Relaxed structures: Pnma Ru4Si3(001) on P21212 Pd7Se4(110)

3 cells of Ru4Si3(001) on 1 of Pd7Se4(110), with [100] along [001]; the film is strained by +3.5% and +2.8% in the plane and −2.9% along its normal. The learned potential PET-MAD placed the film on the substrate, for up to three pairs of terminations. DFT then relaxed up to 6 Å on each side of the interface, with the rest of the substrate held and the rest of the film rigid, and the same atoms of each slab alone.

The interface (28 Pd, 48 Ru, 16 Se and 36 Si atoms), relaxed in r2SCAN+rVV10:
128
Lattice="5.3149 0 0 0 12.4453 0 0 0 40.32" pbc="T T F"
Pd 2.587 9.31 6.702
Se 2.456 5.783 6.948
Se 0.71 2.692 6.976
Pd 4.322 1.007 7.142
Se 2.497 11.803 7.064
Pd 4.289 4.268 7.459
Pd 4.252 7.266 7.459
Pd 4.485 10.695 8.02
Se 0.733 8.797 8.085
Pd 2.527 2.41 8.591
Pd 0.977 0.165 8.801
Pd 0.838 5.843 8.799
Pd 2.568 7.871 9.48
Se 4.388 1.319 9.915
Pd 4.383 3.916 10.271
Se 1.686 3.994 10.273
Pd 0.895 10.131 10.26
Se 3.541 10.144 10.26
Se 4.357 6.463 10.454
Pd 2.657 12.401 11.014
Pd 0.792 1.997 11.538
Pd 0.861 7.551 11.611
Pd 2.707 5.546 12.037
Pd 4.531 9.574 12.516
Se 1.013 11.277 12.492
Pd 4.491 0.306 13.011
Se 2.755 2.007 12.969
Pd 4.47 3.68 13.118
Se 2.627 8.176 13.208
Se 1.028 5.062 13.757
Pd 4.553 6.702 13.791
Pd 2.689 10.694 14.232
Pd 0.886 2.093 14.541
Pd 0.761 8.778 14.7
Pd 2.685 4.027 15.253
Se 1.891 0.114 15.585
Pd 4.409 0.032 15.755
Se 4.415 9.98 15.997
Se 4.375 2.479 16.202
Se 3.683 6.172 16.191
Pd 0.967 6.091 16.338
Pd 2.484 8.436 16.742
Pd 0.957 3.4 17.458
Pd 0.865 11.685 17.605
Si 1.916 5.484 18.429
Si 2.034 1.427 18.527
Ru 4.45 1.443 18.454
Ru 4.446 5.611 18.453
Ru 4.482 9.659 18.463
Si 2.053 9.768 18.57
Ru 2.568 7.572 19.374
Ru 2.731 3.516 19.541
Ru 2.725 11.805 19.559
Si 5.113 3.5 19.696
Si 4.945 7.611 19.785
Si 5.074 11.78 19.75
Ru 0.92 1.414 20.592
Ru 0.918 5.543 20.577
Ru 0.911 9.699 20.594
Ru 3.596 1.432 21.109
Ru 3.591 5.638 21.07
Ru 3.585 9.633 21.089
Si 2.358 7.631 21.804
Si 2.384 3.507 21.884
Si 2.386 11.767 21.895
Ru 5.271 3.494 22.189
Ru 5.302 7.628 22.203
Ru 5.259 11.762 22.192
Ru 1.736 1.4 23.236
Ru 1.758 5.546 23.235
Ru 1.748 9.719 23.244
Si 4.505 1.404 23.264
Si 4.493 5.558 23.252
Si 4.484 9.69 23.262
Si 0.913 3.491 24.415
Ru 3.485 3.476 24.411
Si 0.913 7.639 24.415
Ru 3.485 7.624 24.411
Si 0.913 11.787 24.415
Ru 3.485 11.773 24.411
Si 2.556 1.393 25.505
Ru 5.305 1.405 25.51
Si 2.556 5.541 25.505
Ru 5.305 5.554 25.51
Si 2.556 9.689 25.505
Ru 5.305 9.702 25.51
Ru 1.731 3.474 26.712
Si 4.283 3.479 26.696
Ru 1.731 7.622 26.712
Si 4.283 7.627 26.696
Ru 1.731 11.771 26.712
Si 4.283 11.776 26.696
Ru 3.505 1.403 27.731
Ru 3.505 5.552 27.731
Ru 3.505 9.7 27.731
Si 1.037 1.404 28.026
Si 1.037 5.553 28.026
Si 1.037 9.701 28.026
Ru 5.222 3.481 28.855
Ru 5.222 7.629 28.855
Ru 5.222 11.778 28.855
Ru 2.564 3.48 29.354
Ru 2.564 7.629 29.354
Ru 2.564 11.777 29.354
Si 3.667 1.407 30.264
Si 3.667 5.555 30.264
Si 3.667 9.704 30.264
Ru 0.858 1.405 30.468
Ru 0.858 5.554 30.468
Ru 0.858 9.702 30.468
Ru 4.417 3.483 31.408
Ru 4.417 7.631 31.408
Ru 4.417 11.779 31.408
Si 1.617 3.479 31.508
Si 1.617 7.628 31.508
Si 1.617 11.776 31.508
Ru 2.73 1.409 32.62
Ru 2.73 5.557 32.62
Ru 2.73 9.706 32.62
Si 5.214 1.407 32.764
Si 5.214 5.555 32.764
Si 5.214 9.704 32.764
Ru 0.778 3.48 33.671
Si 3.516 3.484 33.663
Ru 0.778 7.628 33.671
Si 3.516 7.632 33.663
Ru 0.778 11.777 33.671
Si 3.516 11.781 33.663

The strained slab of Pnma Ru4Si3(001) alone (48 Ru and 36 Si atoms), relaxed in r2SCAN+rVV10:
84
Lattice="5.3149 0 0 0 12.4453 0 0 0 28.8" pbc="T T F"
Si 1.899 1.394 6.803
Si 1.899 5.542 6.803
Si 1.899 9.691 6.803
Ru 4.486 1.394 6.859
Ru 4.486 5.542 6.859
Ru 4.486 9.69 6.859
Ru 2.583 3.468 7.678
Ru 2.583 7.616 7.678
Ru 2.583 11.765 7.678
Si 4.97 3.468 8.046
Si 4.97 7.616 8.046
Si 4.97 11.764 8.046
Ru 0.894 1.393 8.922
Ru 0.894 5.541 8.922
Ru 0.894 9.69 8.922
Ru 3.547 1.395 9.388
Ru 3.547 5.543 9.388
Ru 3.547 9.692 9.388
Si 2.329 3.47 10.088
Si 2.329 7.618 10.088
Si 2.329 11.767 10.088
Ru 5.236 3.467 10.487
Ru 5.236 7.615 10.487
Ru 5.236 11.764 10.487
Ru 1.715 1.395 11.556
Si 4.449 1.391 11.57
Ru 1.715 5.543 11.556
Si 4.449 5.54 11.57
Ru 1.715 9.692 11.556
Si 4.449 9.688 11.57
Si 0.897 3.478 12.724
Ru 3.468 3.463 12.72
Si 0.897 7.626 12.724
Ru 3.468 7.611 12.72
Si 0.897 11.775 12.724
Ru 3.468 11.76 12.72
Si 2.54 1.38 13.814
Ru 5.288 1.393 13.819
Si 2.54 5.528 13.814
Ru 5.288 5.541 13.819
Si 2.54 9.677 13.814
Ru 5.288 9.69 13.819
Ru 1.714 3.461 15.022
Si 4.266 3.466 15.005
Ru 1.714 7.61 15.022
Si 4.266 7.614 15.005
Ru 1.714 11.758 15.022
Si 4.266 11.763 15.005
Ru 3.488 1.391 16.04
Ru 3.488 5.539 16.04
Ru 3.488 9.688 16.04
Si 1.021 1.391 16.335
Si 1.021 5.54 16.335
Si 1.021 9.688 16.335
Ru 5.205 3.468 17.164
Ru 5.205 7.616 17.164
Ru 5.205 11.765 17.164
Ru 2.547 3.468 17.663
Ru 2.547 7.616 17.663
Ru 2.547 11.764 17.663
Si 3.651 1.394 18.573
Si 3.651 5.542 18.573
Si 3.651 9.691 18.573
Ru 0.841 1.392 18.777
Ru 0.841 5.541 18.777
Ru 0.841 9.689 18.777
Ru 4.401 3.47 19.718
Ru 4.401 7.618 19.718
Ru 4.401 11.767 19.718
Si 1.601 3.466 19.817
Si 1.601 7.615 19.817
Si 1.601 11.763 19.817
Ru 2.713 1.396 20.929
Ru 2.713 5.544 20.929
Ru 2.713 9.693 20.929
Si 5.197 1.394 21.073
Si 5.197 5.542 21.073
Si 5.197 9.691 21.073
Ru 0.762 3.467 21.98
Si 3.499 3.471 21.972
Ru 0.762 7.615 21.98
Si 3.499 7.619 21.972
Ru 0.762 11.764 21.98
Si 3.499 11.768 21.972

The interface (28 Pd, 48 Ru, 16 Se and 36 Si atoms), relaxed in r2SCAN+rVV10:
128
Lattice="5.3149 0 0 0 12.4453 0 0 0 40.32" pbc="T T F"
Pd 2.587 9.31 6.768
Se 0.71 2.692 7.042
Se 2.456 5.783 7.014
Se 2.497 11.803 7.13
Pd 4.322 1.007 7.208
Pd 4.289 4.268 7.525
Pd 4.252 7.266 7.525
Pd 4.485 10.695 8.086
Se 0.733 8.797 8.151
Pd 2.527 2.41 8.656
Pd 0.977 0.165 8.866
Pd 0.838 5.843 8.865
Pd 2.568 7.871 9.546
Se 4.388 1.319 9.981
Pd 4.383 3.916 10.337
Se 1.686 3.994 10.338
Pd 0.895 10.131 10.326
Se 3.541 10.144 10.326
Se 4.357 6.463 10.52
Pd 2.657 12.401 11.08
Pd 0.792 1.997 11.604
Pd 0.861 7.551 11.677
Pd 2.705 5.556 12.107
Se 1.003 11.278 12.548
Pd 4.536 9.562 12.596
Se 2.753 2.022 13.033
Pd 4.486 0.311 13.076
Pd 4.464 3.699 13.176
Se 2.609 8.187 13.285
Se 1.01 5.084 13.817
Pd 4.551 6.738 13.865
Pd 2.677 10.686 14.281
Pd 0.874 2.108 14.591
Pd 0.776 8.789 14.833
Pd 2.656 4.049 15.303
Se 1.883 0.114 15.594
Pd 4.389 0.042 15.826
Se 4.362 9.981 16.064
Se 4.351 2.52 16.249
Se 3.64 6.21 16.247
Pd 0.961 6.158 16.4
Pd 2.483 8.484 16.978
Pd 0.945 3.523 17.529
Pd 0.89 11.947 17.709
Si 1.973 1.575 18.643
Ru 4.437 1.597 18.574
Si 1.816 5.692 18.571
Ru 4.453 5.768 18.553
Ru 4.52 9.774 18.59
Si 1.845 9.913 18.666
Ru 2.648 3.691 19.732
Si 5.192 3.677 19.688
Ru 2.586 7.748 19.677
Si 0.014 7.753 19.661
Ru 2.693 11.929 19.768
Si 5.135 11.922 19.77
Ru 0.879 1.56 20.843
Si 3.687 1.588 20.85
Si 3.685 5.72 20.831
Si 3.67 9.86 20.844
Ru 0.86 5.702 20.87
Ru 0.897 9.868 20.88
Ru 4.422 7.795 21.95
Si 1.879 3.643 21.975
Ru 4.445 3.626 21.999
Si 1.876 7.782 21.971
Si 1.879 11.934 21.986
Ru 4.446 11.935 22.034
Ru 2.685 1.566 23.034
Ru 2.705 5.714 23.039
Ru 2.7 9.855 23.051
Si 5.164 1.568 23.293
Si 5.171 5.715 23.28
Si 5.164 9.854 23.294
Ru 0.949 3.639 24.142
Ru 0.949 7.787 24.142
Ru 0.949 11.936 24.142
Ru 3.606 3.637 24.654
Ru 3.606 7.786 24.654
Ru 3.606 11.934 24.654
Si 2.471 1.565 25.481
Si 2.471 5.713 25.481
Si 2.471 9.862 25.481
Ru 0.005 1.563 25.78
Ru 0.005 5.711 25.78
Ru 0.005 9.86 25.78
Ru 1.786 3.64 26.798
Si 4.543 3.636 26.816
Ru 1.786 7.789 26.798
Si 4.543 7.785 26.816
Ru 1.786 11.937 26.798
Si 4.543 11.933 26.816
Si 0.957 1.574 28.007
Ru 3.528 1.56 28.003
Si 0.957 5.723 28.007
Ru 3.528 5.708 28.003
Si 0.957 9.871 28.007
Ru 3.528 9.857 28.003
Ru 0.033 3.638 29.102
Si 2.599 3.625 29.097
Ru 0.033 7.786 29.102
Si 2.599 7.773 29.097
Ru 0.033 11.935 29.102
Si 2.599 11.922 29.097
Si 4.336 1.565 30.292
Si 4.336 5.713 30.292
Si 4.336 9.861 30.292
Ru 1.75 1.561 30.361
Ru 1.75 5.71 30.361
Ru 1.75 9.858 30.361
Ru 3.535 3.637 31.294
Ru 3.535 7.785 31.294
Ru 3.535 11.933 31.294
Si 0.868 3.636 31.426
Si 0.868 7.785 31.426
Si 0.868 11.933 31.426
Ru 5.144 1.563 32.53
Ru 5.144 5.711 32.53
Ru 5.144 9.86 32.53
Ru 2.606 1.56 32.965
Ru 2.606 5.708 32.965
Ru 2.606 9.857 32.965
Ru 1.567 3.634 33.604
Si 4.319 3.636 33.6
Ru 1.567 7.783 33.604
Si 4.319 7.784 33.6
Ru 1.567 11.931 33.604
Si 4.319 11.933 33.6

The strained slab of Pnma Ru4Si3(001) alone (48 Ru and 36 Si atoms), relaxed in r2SCAN+rVV10:
84
Lattice="5.3149 0 0 0 12.4453 0 0 0 28" pbc="T T F"
Si 1.799 1.55 6.535
Ru 4.471 1.55 6.548
Si 1.798 5.699 6.534
Ru 4.471 5.699 6.549
Si 1.798 9.847 6.534
Ru 4.471 9.847 6.549
Ru 2.574 3.625 7.525
Si 5.302 3.625 7.488
Ru 2.574 7.773 7.525
Si 5.303 7.773 7.488
Ru 2.574 11.921 7.525
Si 5.303 11.922 7.488
Si 3.686 1.55 8.718
Si 3.686 5.699 8.718
Si 3.686 9.847 8.718
Ru 0.909 1.55 8.789
Ru 0.909 5.699 8.789
Ru 0.909 9.847 8.789
Si 1.89 3.624 9.818
Ru 4.434 3.624 9.816
Si 1.89 7.773 9.818
Ru 4.434 7.773 9.816
Si 1.89 11.921 9.818
Ru 4.434 11.921 9.816
Ru 2.728 1.55 10.924
Ru 2.728 5.698 10.924
Ru 2.728 9.847 10.924
Si 5.182 1.551 11.14
Si 5.182 5.699 11.14
Si 5.182 9.848 11.14
Ru 0.951 3.625 11.991
Ru 0.951 7.774 11.991
Ru 0.951 11.922 11.991
Ru 3.608 3.623 12.504
Ru 3.608 7.772 12.504
Ru 3.608 11.92 12.504
Si 2.473 1.551 13.331
Si 2.473 5.699 13.331
Si 2.473 9.848 13.331
Ru 0.007 1.549 13.629
Ru 0.007 5.697 13.629
Ru 0.007 9.846 13.629
Ru 1.788 3.626 14.647
Ru 1.788 7.775 14.647
Ru 1.788 11.923 14.647
Si 4.545 3.623 14.666
Si 4.545 7.771 14.666
Si 4.545 11.919 14.666
Ru 3.53 1.546 15.853
Si 0.959 1.561 15.857
Si 0.959 5.709 15.857
Ru 3.53 5.694 15.853
Ru 3.53 9.843 15.853
Si 0.959 9.858 15.857
Si 2.602 3.611 16.947
Si 2.602 7.76 16.947
Si 2.602 11.908 16.947
Ru 0.035 3.624 16.952
Ru 0.035 7.772 16.952
Ru 0.035 11.921 16.952
Si 4.338 1.551 18.142
Si 4.338 5.699 18.142
Si 4.338 9.848 18.142
Ru 1.752 1.548 18.211
Ru 1.752 5.696 18.211
Ru 1.752 9.844 18.211
Ru 3.537 3.623 19.144
Ru 3.537 7.771 19.144
Ru 3.537 11.92 19.144
Si 0.87 3.622 19.276
Si 0.87 7.771 19.276
Si 0.87 11.919 19.276
Ru 5.146 1.549 20.38
Ru 5.146 5.697 20.38
Ru 5.146 9.846 20.38
Ru 2.608 1.546 20.815
Ru 2.608 5.694 20.815
Ru 2.608 9.843 20.815
Si 4.322 3.622 21.449
Si 4.322 7.771 21.449
Si 4.322 11.919 21.449
Ru 1.569 3.62 21.454
Ru 1.569 7.769 21.454
Ru 1.569 11.917 21.454

The interface (28 Pd, 48 Ru, 16 Se and 36 Si atoms), relaxed in r2SCAN+rVV10:
128
Lattice="5.3149 0 0 0 12.4453 0 0 0 40.32" pbc="T T F"
Pd 1.178 9.788 6.601
Pd 2.678 11.949 7.073
Se 4.433 5.32 7.173
Se 3.655 1.727 7.441
Se 1.894 7.728 7.59
Pd 4.364 7.764 7.582
Se 4.386 10.35 7.601
Pd 1.064 1.611 7.67
Pd 2.757 3.932 8.32
Pd 0.819 5.816 8.816
Pd 0.759 11.494 8.949
Pd 2.699 9.447 9.27
Pd 4.478 1.206 9.758
Se 1.008 2.882 9.801
Pd 4.469 4.262 10.431
Se 2.679 5.883 10.412
Pd 4.482 7.505 10.422
Se 2.651 12.11 10.376
Se 0.983 8.985 10.981
Pd 4.493 10.649 11.029
Pd 2.662 2.355 11.513
Pd 0.861 0.296 11.88
Pd 0.792 5.85 11.952
Pd 2.592 7.878 12.446
Se 4.395 1.459 13.058
Pd 0.897 10.191 13.21
Se 3.426 10.172 13.209
Se 1.749 3.899 13.367
Pd 4.382 3.959 13.353
Se 4.369 6.558 13.502
Pd 2.618 0.093 14.009
Pd 0.836 7.624 14.731
Pd 0.722 2.048 14.856
Pd 2.691 5.605 15.021
Se 0.728 11.665 15.264
Pd 4.446 9.738 15.351
Se 2.703 8.211 16.148
Pd 4.189 0.507 16.368
Pd 4.255 3.649 16.421
Se 0.863 5.226 16.576
Se 2.317 2.117 16.822
Pd 1.263 10.132 17.032
Pd 4.147 6.53 17.429
Pd 3.871 10.59 17.774
Si 5.137 0.141 18.547
Ru 2.215 0.202 18.511
Ru 2.202 4.125 18.465
Si 5.018 4.103 18.606
Ru 2.425 8.355 18.638
Si 5.276 8.402 18.59
Ru 0.541 6.258 19.519
Ru 0.477 2.15 19.649
Ru 0.548 10.485 19.618
Si 2.936 6.236 19.781
Si 2.872 2.138 19.87
Si 2.882 10.45 19.927
Ru 4.061 0.082 20.652
Ru 4.027 4.217 20.665
Ru 4.145 8.34 20.691
Ru 1.427 0.032 21.208
Ru 1.422 4.265 21.169
Ru 1.473 8.352 21.199
Si 0.226 6.304 21.907
Si 0.266 2.151 21.996
Si 0.259 10.403 22
Ru 3.121 2.142 22.301
Ru 3.144 6.292 22.287
Ru 3.153 10.428 22.31
Ru 4.916 0.07 23.328
Si 2.353 4.219 23.346
Ru 4.923 4.201 23.323
Ru 4.926 8.357 23.35
Si 2.362 0.062 23.361
Si 2.357 8.353 23.368
Ru 1.347 2.13 24.512
Si 4.09 2.145 24.516
Ru 1.347 6.278 24.512
Si 4.09 6.293 24.516
Ru 1.347 10.427 24.512
Si 4.09 10.442 24.516
Si 0.418 0.047 25.606
Ru 3.167 0.06 25.611
Si 0.418 4.195 25.606
Ru 3.167 4.208 25.611
Si 0.418 8.344 25.606
Ru 3.167 8.357 25.611
Si 2.145 2.133 26.797
Ru 4.908 2.128 26.814
Si 2.145 6.282 26.797
Ru 4.908 6.277 26.814
Si 2.145 10.43 26.797
Ru 4.908 10.425 26.814
Ru 1.367 0.058 27.832
Ru 1.367 4.206 27.832
Ru 1.367 8.354 27.832
Si 4.214 0.058 28.127
Si 4.214 4.207 28.127
Si 4.214 8.355 28.127
Ru 3.084 2.135 28.956
Ru 3.084 6.283 28.956
Ru 3.084 10.432 28.956
Ru 0.425 2.135 29.455
Ru 0.425 6.283 29.455
Ru 0.425 10.431 29.455
Si 1.529 0.061 30.365
Si 1.529 4.209 30.365
Si 1.529 8.358 30.365
Ru 4.035 0.059 30.569
Ru 4.035 4.208 30.569
Ru 4.035 8.356 30.569
Ru 2.279 2.137 31.509
Ru 2.279 6.285 31.509
Ru 2.279 10.433 31.509
Si 4.794 2.134 31.609
Si 4.794 6.282 31.609
Si 4.794 10.43 31.609
Ru 0.592 0.063 32.721
Ru 0.592 4.212 32.721
Ru 0.592 8.36 32.721
Si 3.076 0.061 32.865
Si 3.076 4.209 32.865
Si 3.076 8.358 32.865
Si 1.378 2.138 33.764
Ru 3.955 2.134 33.771
Si 1.378 6.286 33.764
Ru 3.955 6.282 33.771
Si 1.378 10.435 33.764
Ru 3.955 10.431 33.771
